Relaxed structures from a DFT study of a neutral S atom on Si's site in H-covered Si(001)-2×1

They can include metastable forms and reference structures, such as a clean host or a free molecule. Learned potentials proposed many of the starting structures, and made any amorphous part.

A slab (H48SSi223), relaxed in r2SCAN+rVV10 with the first 64 atoms held:
272
Lattice="15.3748 0 0 0 15.3748 0 0 0 32.5" pbc="T T F"
H 1.133 1.922 6
H 2.711 1.922 6
H 4.977 1.922 6
H 6.554 1.922 6
H 8.82 1.922 6
H 10.398 1.922 6
H 12.664 1.922 6
H 14.242 1.922 6
H 1.133 5.766 6
H 2.711 5.766 6
H 4.977 5.766 6
H 6.554 5.766 6
H 8.82 5.766 6
H 10.398 5.766 6
H 12.664 5.766 6
H 14.242 5.766 6
H 1.133 9.609 6
H 2.711 9.609 6
H 4.977 9.609 6
H 6.554 9.609 6
H 8.82 9.609 6
H 10.398 9.609 6
H 12.664 9.609 6
H 14.242 9.609 6
H 1.133 13.453 6
H 2.711 13.453 6
H 4.977 13.453 6
H 6.554 13.453 6
H 8.82 13.453 6
H 10.398 13.453 6
H 12.664 13.453 6
H 14.242 13.453 6
Si 0 1.922 6.968
Si 3.844 1.922 6.968
Si 7.687 1.922 6.968
Si 11.531 1.922 6.968
Si 0 5.766 6.968
Si 3.844 5.766 6.968
Si 7.687 5.766 6.968
Si 11.531 5.766 6.968
Si 0 9.609 6.968
Si 3.844 9.609 6.968
Si 7.687 9.609 6.968
Si 11.531 9.609 6.968
Si 0 13.453 6.968
Si 3.844 13.453 6.968
Si 7.687 13.453 6.968
Si 11.531 13.453 6.968
Si 0 0 8.327
Si 3.844 0 8.327
Si 7.687 0 8.327
Si 11.531 0 8.327
Si 0 3.844 8.327
Si 3.844 3.844 8.327
Si 7.687 3.844 8.327
Si 11.531 3.844 8.327
Si 0 7.687 8.327
Si 3.844 7.687 8.327
Si 7.687 7.687 8.327
Si 11.531 7.687 8.327
Si 0 11.531 8.327
Si 3.844 11.531 8.327
Si 7.687 11.531 8.327
Si 11.531 11.531 8.327
Si 1.922 0.003 9.683
Si 5.764 0 9.688
Si 9.608 0 9.681
Si 1.922 3.845 9.683
Si 5.766 3.844 9.688
Si 9.608 3.843 9.681
Si 13.453 3.844 9.687
Si 1.922 7.687 9.683
Si 5.765 7.688 9.688
Si 9.608 7.688 9.681
Si 13.453 7.688 9.687
Si 1.922 11.528 9.683
Si 5.764 11.531 9.688
Si 9.608 11.531 9.681
Si 13.455 11.535 9.684
Si 13.455 15.372 9.684
Si 1.925 1.925 11.043
Si 5.764 1.922 11.048
Si 9.61 1.921 11.035
Si 13.459 1.917 11.04
Si 1.922 5.766 11.041
Si 5.766 5.766 11.049
Si 9.608 5.766 11.036
Si 13.45 5.766 11.05
Si 1.925 9.606 11.043
Si 5.764 9.61 11.048
Si 9.609 9.61 11.036
Si 13.458 9.615 11.04
Si 1.917 13.453 11.036
Si 5.761 13.454 11.048
Si 9.605 13.453 11.036
Si 13.449 13.453 11.049
Si 0.007 1.923 12.402
Si 3.842 1.929 12.41
Si 7.692 1.921 12.399
Si 11.533 1.913 12.387
Si 0.004 5.766 12.403
Si 3.84 5.766 12.407
Si 7.693 5.766 12.402
Si 11.52 5.766 12.404
Si 0.006 9.609 12.402
Si 3.842 9.604 12.411
Si 7.692 9.61 12.4
Si 11.531 9.617 12.388
Si 0.002 13.453 12.401
Si 3.831 13.454 12.4
Si 7.689 13.453 12.4
Si 11.518 13.453 12.402
Si 11.526 3.833 13.746
Si 11.523 7.698 13.748
Si 0.003 0.001 13.76
Si 3.824 0 13.76
Si 7.691 0.001 13.759
Si 11.513 0.001 13.757
Si 0.009 3.844 13.763
Si 7.7 3.841 13.759
Si 3.843 3.856 13.779
Si 0.008 7.688 13.763
Si 3.842 7.677 13.779
Si 7.699 7.69 13.76
Si 0.003 11.531 13.76
Si 3.824 11.533 13.76
Si 7.69 11.531 13.759
Si 11.512 11.531 13.758
Si 1.913 0.001 15.142
Si 9.6 0 15.141
Si 13.443 0.001 15.095
Si 1.922 3.847 15.147
Si 5.785 3.845 15.118
Si 9.619 3.827 15.116
Si 13.447 3.844 15.096
Si 1.921 7.687 15.147
Si 5.784 7.687 15.118
Si 9.617 7.704 15.119
Si 13.446 7.688 15.096
Si 1.913 11.532 15.142
Si 5.756 11.535 15.094
Si 9.599 11.532 15.141
Si 13.443 11.531 15.095
Si 5.756 15.371 15.094
Si 5.748 1.915 16.445
Si 13.44 1.923 16.444
Si 9.773 5.763 16.371
Si 13.452 5.766 16.443
Si 5.748 9.616 16.445
Si 13.44 9.61 16.444
Si 5.752 13.454 16.447
Si 13.44 13.454 16.444
Si 1.907 1.923 16.512
Si 9.595 1.925 16.504
Si 1.92 5.768 16.515
Si 5.693 5.766 16.456
Si 1.907 9.611 16.512
Si 9.593 9.607 16.505
Si 1.909 13.454 16.51
Si 9.595 13.453 16.508
Si 3.86 1.923 17.84
Si 7.634 1.933 17.823
Si 11.549 1.926 17.833
Si 15.325 1.924 17.838
Si 11.575 5.767 17.832
Si 15.337 5.767 17.837
Si 3.86 9.611 17.84
Si 7.633 9.602 17.825
Si 11.549 9.608 17.833
Si 15.324 9.61 17.838
Si 3.863 13.454 17.838
Si 7.638 13.455 17.835
Si 11.551 13.454 17.833
Si 15.326 13.454 17.836
Si 3.853 5.768 17.871
S 7.582 5.769 17.885
Si 3.872 0.002 19.197
Si 7.619 0.012 19.192
Si 11.563 0.003 19.19
Si 15.309 0.002 19.195
Si 3.857 3.84 19.208
Si 15.303 3.847 19.195
Si 11.562 3.851 19.19
Si 3.857 7.695 19.21
Si 11.561 7.683 19.19
Si 15.303 7.688 19.195
Si 3.871 11.533 19.198
Si 7.617 11.523 19.193
Si 11.562 11.53 19.19
Si 15.309 11.532 19.195
Si 7.579 3.787 19.253
Si 7.578 7.754 19.259
Si 9.589 0.005 20.443
Si 9.584 3.868 20.434
Si 9.584 7.669 20.437
Si 9.589 11.528 20.444
Si 1.901 0.003 20.457
Si 1.888 3.843 20.464
Si 1.888 7.693 20.465
Si 1.901 11.532 20.457
Si 13.433 0.002 20.647
Si 13.43 3.847 20.65
Si 13.429 7.688 20.65
Si 13.432 11.532 20.647
Si 5.745 0.007 20.65
Si 5.716 3.852 20.67
Si 5.715 7.687 20.674
Si 5.744 11.529 20.651
Si 1.896 1.921 21.784
Si 9.572 1.935 21.752
Si 1.894 5.768 21.783
Si 9.584 5.767 21.778
Si 1.895 9.615 21.786
Si 9.575 9.6 21.756
Si 1.898 13.455 21.776
Si 9.584 13.454 21.764
Si 13.43 1.924 22.043
Si 13.429 5.767 22.047
Si 13.43 9.611 22.044
Si 5.74 13.456 22.045
Si 13.429 13.454 22.041
Si 5.735 1.923 22.056
Si 5.729 5.769 22.068
Si 5.733 9.615 22.059
Si 0.083 1.922 23.282
Si 3.701 1.921 23.291
Si 7.775 1.929 23.269
Si 11.388 1.93 23.256
Si 0.083 5.768 23.284
Si 3.695 5.768 23.294
Si 7.773 5.768 23.28
Si 11.395 5.767 23.276
Si 0.083 9.615 23.284
Si 3.699 9.616 23.294
Si 7.776 9.607 23.269
Si 11.39 9.607 23.26
Si 0.085 13.456 23.274
Si 3.704 13.455 23.28
Si 7.776 13.455 23.268
Si 11.393 13.455 23.266
Si 0.686 -0.001 24.5
Si 8.383 0.004 24.484
Si 10.787 0.007 24.478
Si 0.687 3.845 24.503
Si 3.091 3.842 24.51
Si 8.383 3.845 24.496
Si 10.788 3.844 24.491
Si 0.685 7.691 24.503
Si 3.09 7.693 24.511
Si 8.383 7.691 24.496
Si 10.789 7.692 24.491
Si 0.685 11.539 24.503
Si 3.09 11.539 24.507
Si 8.384 11.532 24.485
Si 10.788 11.53 24.481
Si 3.092 15.372 24.505
H 7.847 0.009 25.877
H 11.329 0.017 25.87
H 0.146 3.844 25.895
H 3.627 3.844 25.903
H 7.843 3.843 25.889
H 11.331 3.837 25.882
H 0.145 7.691 25.895
H 3.626 7.69 25.904
H 7.845 7.692 25.889
H 11.33 7.695 25.883
H 0.142 11.545 25.894
H 3.628 11.543 25.9
H 7.847 11.527 25.878
H 11.329 11.522 25.873
H 0.145 15.368 25.892
H 3.629 15.368 25.898

A slab (H48SSi223), relaxed in r2SCAN+rVV10 with the first 64 atoms held:
272
Lattice="15.3748 0 0 0 15.3748 0 0 0 32.5" pbc="T T F"
H 1.133 1.922 6
H 2.711 1.922 6
H 4.977 1.922 6
H 6.554 1.922 6
H 8.82 1.922 6
H 10.398 1.922 6
H 12.664 1.922 6
H 14.242 1.922 6
H 1.133 5.766 6
H 2.711 5.766 6
H 4.977 5.766 6
H 6.554 5.766 6
H 8.82 5.766 6
H 10.398 5.766 6
H 12.664 5.766 6
H 14.242 5.766 6
H 1.133 9.609 6
H 2.711 9.609 6
H 4.977 9.609 6
H 6.554 9.609 6
H 8.82 9.609 6
H 10.398 9.609 6
H 12.664 9.609 6
H 14.242 9.609 6
H 1.133 13.453 6
H 2.711 13.453 6
H 4.977 13.453 6
H 6.554 13.453 6
H 8.82 13.453 6
H 10.398 13.453 6
H 12.664 13.453 6
H 14.242 13.453 6
Si 0 1.922 6.968
Si 3.844 1.922 6.968
Si 7.687 1.922 6.968
Si 11.531 1.922 6.968
Si 0 5.766 6.968
Si 3.844 5.766 6.968
Si 7.687 5.766 6.968
Si 11.531 5.766 6.968
Si 0 9.609 6.968
Si 3.844 9.609 6.968
Si 7.687 9.609 6.968
Si 11.531 9.609 6.968
Si 0 13.453 6.968
Si 3.844 13.453 6.968
Si 7.687 13.453 6.968
Si 11.531 13.453 6.968
Si 0 0 8.327
Si 3.844 0 8.327
Si 7.687 0 8.327
Si 11.531 0 8.327
Si 0 3.844 8.327
Si 3.844 3.844 8.327
Si 7.687 3.844 8.327
Si 11.531 3.844 8.327
Si 0 7.687 8.327
Si 3.844 7.687 8.327
Si 7.687 7.687 8.327
Si 11.531 7.687 8.327
Si 0 11.531 8.327
Si 3.844 11.531 8.327
Si 7.687 11.531 8.327
Si 11.531 11.531 8.327
Si 1.923 0 9.68
Si 5.768 0.001 9.69
Si 9.61 0 9.683
Si 13.454 0 9.688
Si 1.922 3.841 9.679
Si 5.767 3.842 9.687
Si 9.605 3.848 9.689
Si 13.454 3.843 9.687
Si 1.922 7.688 9.681
Si 5.762 7.688 9.68
Si 9.611 7.687 9.679
Si 13.453 7.687 9.689
Si 1.922 11.534 9.678
Si 5.767 11.536 9.685
Si 9.605 11.525 9.69
Si 13.454 11.53 9.688
Si 1.927 1.921 11.036
Si 9.617 1.924 11.04
Si 13.458 1.922 11.049
Si 1.915 5.763 11.032
Si 5.746 5.771 11.038
Si 9.615 5.78 11.046
Si 13.455 5.765 11.049
Si 1.914 9.612 11.032
Si 5.743 9.607 11.035
Si 9.613 9.593 11.048
Si 13.454 9.608 11.049
Si 9.616 13.45 11.04
Si 1.927 13.453 11.036
Si 13.458 13.453 11.049
Si 5.773 1.925 11.052
Si 5.772 13.451 11.052
Si 7.672 5.701 12.343
Si 7.665 9.676 12.341
Si 0.013 1.921 12.4
Si 3.843 1.921 12.4
Si 7.704 1.933 12.402
Si 11.532 1.922 12.404
Si 0.009 5.765 12.402
Si 3.828 5.761 12.394
Si 11.53 5.769 12.404
Si 0.008 9.608 12.402
Si 3.827 9.615 12.393
Si 11.53 9.605 12.406
Si 7.704 13.442 12.402
Si 0.014 13.453 12.4
Si 3.842 13.454 12.401
Si 11.532 13.452 12.404
Si 3.838 7.688 13.735
S 7.672 7.689 13.722
Si 0.021 0 13.76
Si 3.843 0 13.761
Si 7.712 0 13.763
Si 11.531 0 13.763
Si 0.019 3.843 13.759
Si 3.84 3.842 13.758
Si 11.528 3.845 13.762
Si 7.709 3.853 13.776
Si 0.03 7.686 13.759
Si 11.546 7.686 13.761
Si 0.019 11.531 13.758
Si 3.841 11.533 13.759
Si 7.708 11.522 13.775
Si 11.529 11.53 13.762
Si 1.933 -0.001 15.142
Si 5.778 0 15.094
Si 9.623 -0.001 15.145
Si 13.464 -0.001 15.098
Si 1.931 3.842 15.141
Si 5.774 3.836 15.096
Si 13.464 3.842 15.097
Si 1.945 7.687 15.139
Si 5.715 7.69 15.107
Si 13.471 7.687 15.096
Si 1.931 11.532 15.14
Si 5.775 11.538 15.098
Si 9.622 11.53 15.149
Si 13.464 11.531 15.097
Si 9.622 3.843 15.151
Si 9.78 7.681 15.266
Si 5.782 1.917 16.448
Si 13.467 1.921 16.446
Si 5.808 5.762 16.429
Si 13.469 5.765 16.444
Si 5.805 9.614 16.431
Si 13.468 9.608 16.444
Si 5.781 13.457 16.448
Si 13.467 13.452 16.447
Si 1.937 1.921 16.511
Si 9.626 1.919 16.515
Si 9.639 5.747 16.534
Si 1.945 5.766 16.505
Si 1.944 9.609 16.505
Si 9.637 9.621 16.53
Si 1.936 13.453 16.51
Si 9.625 13.453 16.514
Si 3.894 1.921 17.837
Si 7.671 1.921 17.838
Si 11.584 1.92 17.842
Si 15.356 1.922 17.837
Si 3.909 5.774 17.82
Si 7.678 5.76 17.84
Si 11.593 5.757 17.848
Si 15.361 5.765 17.833
Si 3.907 9.601 17.822
Si 7.677 9.612 17.839
Si 11.59 9.616 17.846
Si 15.36 9.609 17.833
Si 3.893 13.454 17.837
Si 7.67 13.452 17.838
Si 11.583 13.452 17.841
Si 15.356 13.452 17.837
Si 3.911 0 19.197
Si 7.658 -0.001 19.198
Si 11.599 -0.001 19.199
Si 15.344 -0.001 19.197
Si 3.92 3.847 19.188
Si 7.661 3.84 19.199
Si 11.612 3.836 19.209
Si 15.347 3.843 19.196
Si 3.919 7.687 19.189
Si 7.66 7.687 19.194
Si 11.599 7.687 19.194
Si 15.345 7.687 19.192
Si 3.918 11.527 19.189
Si 7.66 11.532 19.198
Si 11.609 11.536 19.208
Si 15.347 11.53 19.196
Si 1.947 3.845 20.448
Si 1.945 7.687 20.446
Si 1.946 11.529 20.449
Si 1.941 -0.001 20.454
Si 9.629 -0.001 20.456
Si 9.635 3.841 20.455
Si 9.63 7.687 20.453
Si 9.633 11.532 20.455
Si 5.786 0 20.653
Si 13.473 -0.001 20.657
Si 5.788 3.843 20.652
Si 13.481 3.837 20.663
Si 5.789 7.687 20.65
Si 13.472 7.687 20.651
Si 5.787 11.53 20.652
Si 13.48 11.536 20.662
Si 1.945 1.923 21.773
Si 9.632 1.921 21.777
Si 1.945 5.766 21.77
Si 9.631 5.764 21.774
Si 1.946 9.607 21.77
Si 9.63 9.609 21.774
Si 1.945 13.451 21.773
Si 9.631 13.453 21.777
Si 5.788 1.921 22.048
Si 5.789 5.765 22.047
Si 13.475 5.765 22.049
Si 5.789 9.608 22.047
Si 13.475 9.608 22.049
Si 5.788 13.452 22.047
Si 13.48 1.918 22.058
Si 13.48 13.455 22.057
Si 0.141 1.919 23.282
Si 3.754 1.922 23.275
Si 7.823 1.921 23.278
Si 11.441 1.92 23.281
Si 0.137 5.766 23.274
Si 3.753 5.766 23.273
Si 7.823 5.764 23.277
Si 11.44 5.765 23.277
Si 0.137 9.608 23.274
Si 3.754 9.608 23.273
Si 7.822 9.609 23.277
Si 11.439 9.608 23.276
Si 0.14 13.454 23.282
Si 3.755 13.452 23.275
Si 7.822 13.453 23.278
Si 11.441 13.453 23.28
Si 0.752 -0.001 24.503
Si 3.155 -0.001 24.497
Si 8.427 -0.001 24.499
Si 10.833 -0.001 24.501
Si 0.743 3.845 24.496
Si 3.149 3.844 24.495
Si 8.428 3.843 24.498
Si 10.834 3.843 24.498
Si 0.744 7.687 24.495
Si 3.149 7.687 24.495
Si 8.427 7.687 24.497
Si 10.833 7.687 24.497
Si 0.744 11.529 24.496
Si 3.149 11.529 24.495
Si 8.427 11.53 24.498
Si 10.833 11.53 24.498
H 3.701 0 25.887
H 7.888 0 25.892
H 0.206 3.849 25.89
H 3.689 3.847 25.887
H 7.889 3.844 25.89
H 11.371 3.846 25.891
H 0.205 7.687 25.888
H 3.689 7.686 25.887
H 7.889 7.686 25.889
H 11.371 7.687 25.89
H 0.207 11.524 25.889
H 3.69 11.527 25.887
H 7.889 11.53 25.89
H 11.371 11.527 25.89
H 0.214 15.372 25.896
H 11.37 15.373 25.894

A slab (H47SSi223, net moment 1 μB), relaxed in r2SCAN+rVV10 with the first 64 atoms held:
271
Lattice="15.3748 0 0 0 15.3748 0 0 0 32.5" pbc="T T F"
H 1.133 1.922 6
H 2.711 1.922 6
H 4.977 1.922 6
H 6.554 1.922 6
H 8.82 1.922 6
H 10.398 1.922 6
H 12.664 1.922 6
H 14.242 1.922 6
H 1.133 5.766 6
H 2.711 5.766 6
H 4.977 5.766 6
H 6.554 5.766 6
H 8.82 5.766 6
H 10.398 5.766 6
H 12.664 5.766 6
H 14.242 5.766 6
H 1.133 9.609 6
H 2.711 9.609 6
H 4.977 9.609 6
H 6.554 9.609 6
H 8.82 9.609 6
H 10.398 9.609 6
H 12.664 9.609 6
H 14.242 9.609 6
H 1.133 13.453 6
H 2.711 13.453 6
H 4.977 13.453 6
H 6.554 13.453 6
H 8.82 13.453 6
H 10.398 13.453 6
H 12.664 13.453 6
H 14.242 13.453 6
Si 0 1.922 6.968
Si 3.844 1.922 6.968
Si 7.687 1.922 6.968
Si 11.531 1.922 6.968
Si 0 5.766 6.968
Si 3.844 5.766 6.968
Si 7.687 5.766 6.968
Si 11.531 5.766 6.968
Si 0 9.609 6.968
Si 3.844 9.609 6.968
Si 7.687 9.609 6.968
Si 11.531 9.609 6.968
Si 0 13.453 6.968
Si 3.844 13.453 6.968
Si 7.687 13.453 6.968
Si 11.531 13.453 6.968
Si 0 0 8.327
Si 3.844 0 8.327
Si 7.687 0 8.327
Si 11.531 0 8.327
Si 0 3.844 8.327
Si 3.844 3.844 8.327
Si 7.687 3.844 8.327
Si 11.531 3.844 8.327
Si 0 7.687 8.327
Si 3.844 7.687 8.327
Si 7.687 7.687 8.327
Si 11.531 7.687 8.327
Si 0 11.531 8.327
Si 3.844 11.531 8.327
Si 7.687 11.531 8.327
Si 11.531 11.531 8.327
Si 1.922 0 9.68
Si 5.765 0 9.688
Si 9.609 0 9.681
Si 13.453 0 9.687
Si 1.922 3.844 9.68
Si 5.765 3.844 9.688
Si 9.609 3.844 9.681
Si 13.453 3.844 9.687
Si 1.922 7.687 9.681
Si 5.765 7.687 9.688
Si 9.609 7.687 9.681
Si 13.453 7.687 9.688
Si 1.922 11.531 9.68
Si 5.765 11.531 9.688
Si 9.609 11.531 9.681
Si 13.453 11.532 9.688
Si 1.922 1.922 11.035
Si 5.765 1.921 11.049
Si 9.609 1.922 11.037
Si 13.453 1.922 11.049
Si 1.922 5.765 11.036
Si 5.765 5.765 11.049
Si 9.609 5.765 11.037
Si 13.453 5.765 11.049
Si 1.922 9.61 11.036
Si 5.765 9.609 11.049
Si 9.609 9.609 11.037
Si 13.453 9.61 11.049
Si 1.922 13.453 11.035
Si 5.765 13.453 11.049
Si 9.609 13.453 11.037
Si 13.453 13.454 11.049
Si 0.009 1.922 12.4
Si 3.835 1.921 12.401
Si 7.694 1.921 12.401
Si 11.524 1.922 12.402
Si 0.008 5.765 12.402
Si 3.836 5.765 12.402
Si 7.694 5.765 12.402
Si 11.524 5.765 12.401
Si 0.008 9.61 12.401
Si 3.836 9.61 12.402
Si 7.694 9.609 12.402
Si 11.524 9.61 12.402
Si 0.009 13.453 12.4
Si 3.835 13.453 12.401
Si 7.694 13.453 12.401
Si 11.524 13.453 12.402
Si 0.015 0.001 13.758
Si 3.829 0 13.761
Si 7.697 0 13.761
Si 11.521 0 13.761
Si 0.012 3.842 13.76
Si 3.831 3.843 13.761
Si 7.698 3.843 13.761
Si 11.521 3.843 13.761
Si 0.012 7.687 13.759
Si 3.831 7.688 13.76
Si 7.698 7.687 13.76
Si 11.521 7.687 13.76
Si 0.012 11.533 13.76
Si 3.831 11.532 13.761
Si 7.697 11.531 13.761
Si 11.521 11.532 13.761
Si 1.922 0.001 15.147
Si 5.762 0 15.095
Si 9.609 0 15.143
Si 13.458 0 15.092
Si 1.921 3.843 15.145
Si 5.764 3.842 15.096
Si 9.609 3.842 15.142
Si 13.455 3.841 15.095
Si 1.921 7.688 15.145
Si 5.763 7.688 15.095
Si 9.61 7.687 15.141
Si 13.454 7.687 15.095
Si 1.921 11.533 15.144
Si 5.764 11.533 15.096
Si 9.609 11.533 15.142
Si 13.455 11.533 15.095
Si 5.762 1.92 16.446
Si 13.457 1.918 16.443
Si 5.763 5.765 16.444
Si 13.456 5.764 16.443
Si 5.762 9.61 16.444
Si 13.457 9.611 16.443
Si 5.761 13.455 16.446
Si 13.457 13.456 16.444
Si 1.923 1.923 16.518
Si 9.609 1.921 16.513
Si 1.92 5.765 16.513
Si 9.609 5.765 16.509
Si 1.921 9.611 16.513
Si 9.609 9.609 16.509
Si 1.922 13.453 16.517
Si 9.608 13.453 16.513
Si 3.881 1.924 17.845
Si 7.648 1.917 17.835
Si 11.571 1.913 17.832
Si 15.339 1.922 17.843
Si 3.877 5.765 17.837
Si 7.651 5.763 17.832
Si 11.568 5.761 17.83
Si 15.34 5.764 17.84
Si 3.877 9.612 17.838
Si 7.65 9.612 17.831
Si 11.569 9.613 17.829
Si 15.339 9.61 17.84
Si 3.878 13.454 17.843
Si 7.648 13.457 17.835
Si 11.57 13.46 17.833
Si 15.34 13.451 17.843
Si 3.892 0.001 19.203
Si 7.637 -0.001 19.202
Si 11.577 -0.001 19.203
Si 15.324 -0.001 19.201
Si 3.897 3.85 19.206
Si 7.632 3.841 19.189
Si 11.591 3.835 19.184
Si 15.325 3.845 19.203
Si 3.887 7.689 19.192
Si 7.634 7.687 19.185
Si 11.588 7.687 19.179
Si 15.326 7.687 19.199
Si 3.894 11.53 19.203
Si 7.63 11.532 19.189
Si 11.589 11.537 19.185
Si 15.323 11.527 19.205
Si 9.611 3.812 20.422
Si 9.617 7.687 20.422
Si 9.608 11.557 20.425
Si 1.921 0 20.458
Si 1.922 3.845 20.459
Si 1.922 7.688 20.458
Si 1.921 11.531 20.458
Si 9.606 15.373 20.463
Si 5.76 7.69 20.642
Si 5.765 0 20.66
Si 13.449 -0.001 20.658
Si 13.45 3.841 20.658
Si 5.778 3.851 20.667
Si 13.447 7.687 20.65
Si 5.774 11.527 20.663
Si 13.447 11.529 20.66
Si 9.63 5.743 21.697
Si 9.62 9.629 21.706
Si 1.92 1.922 21.779
Si 9.606 1.921 21.78
Si 1.924 5.767 21.78
Si 1.921 9.609 21.779
Si 9.604 13.45 21.778
Si 1.92 13.453 21.779
Si 5.766 1.925 22.056
Si 13.449 1.92 22.056
Si 5.766 5.787 22.057
Si 13.449 5.772 22.051
Si 5.759 9.594 22.052
Si 13.443 9.599 22.055
Si 5.765 13.45 22.056
Si 13.448 13.452 22.057
Si 7.855 5.723 23.192
Si 11.383 5.736 23.246
Si 7.839 9.657 23.195
Si 0.111 1.922 23.282
Si 3.729 1.921 23.281
Si 7.799 1.93 23.282
Si 11.413 1.914 23.282
Si 0.112 5.767 23.283
Si 3.73 5.769 23.292
Si 0.108 9.608 23.283
Si 3.727 9.606 23.29
Si 11.376 9.631 23.252
Si 7.798 13.445 23.28
Si 0.111 13.453 23.281
Si 3.728 13.454 23.281
Si 11.41 13.454 23.282
S 8.395 7.672 24.339
Si 10.689 7.677 24.366
Si 0.717 0 24.502
Si 3.123 0 24.502
Si 8.402 0 24.492
Si 0.718 3.844 24.501
Si 3.124 3.841 24.503
Si 10.8 3.835 24.495
Si 8.405 3.858 24.499
Si 0.714 7.688 24.505
Si 3.118 7.688 24.512
Si 0.716 11.532 24.501
Si 3.123 11.533 24.503
Si 8.399 11.518 24.5
Si 10.794 11.536 24.496
Si 10.802 15.372 24.498
H 10.965 7.679 25.829
H 0.179 0 25.895
H 3.661 0 25.895
H 7.862 0 25.885
H 0.181 3.847 25.895
H 3.659 3.841 25.897
H 7.829 3.901 25.875
H 11.353 3.875 25.881
H 0.172 7.687 25.897
H 3.653 7.688 25.906
H 0.18 11.529 25.895
H 3.658 11.532 25.897
H 7.824 11.482 25.877
H 11.347 11.499 25.882
H 11.347 15.371 25.889
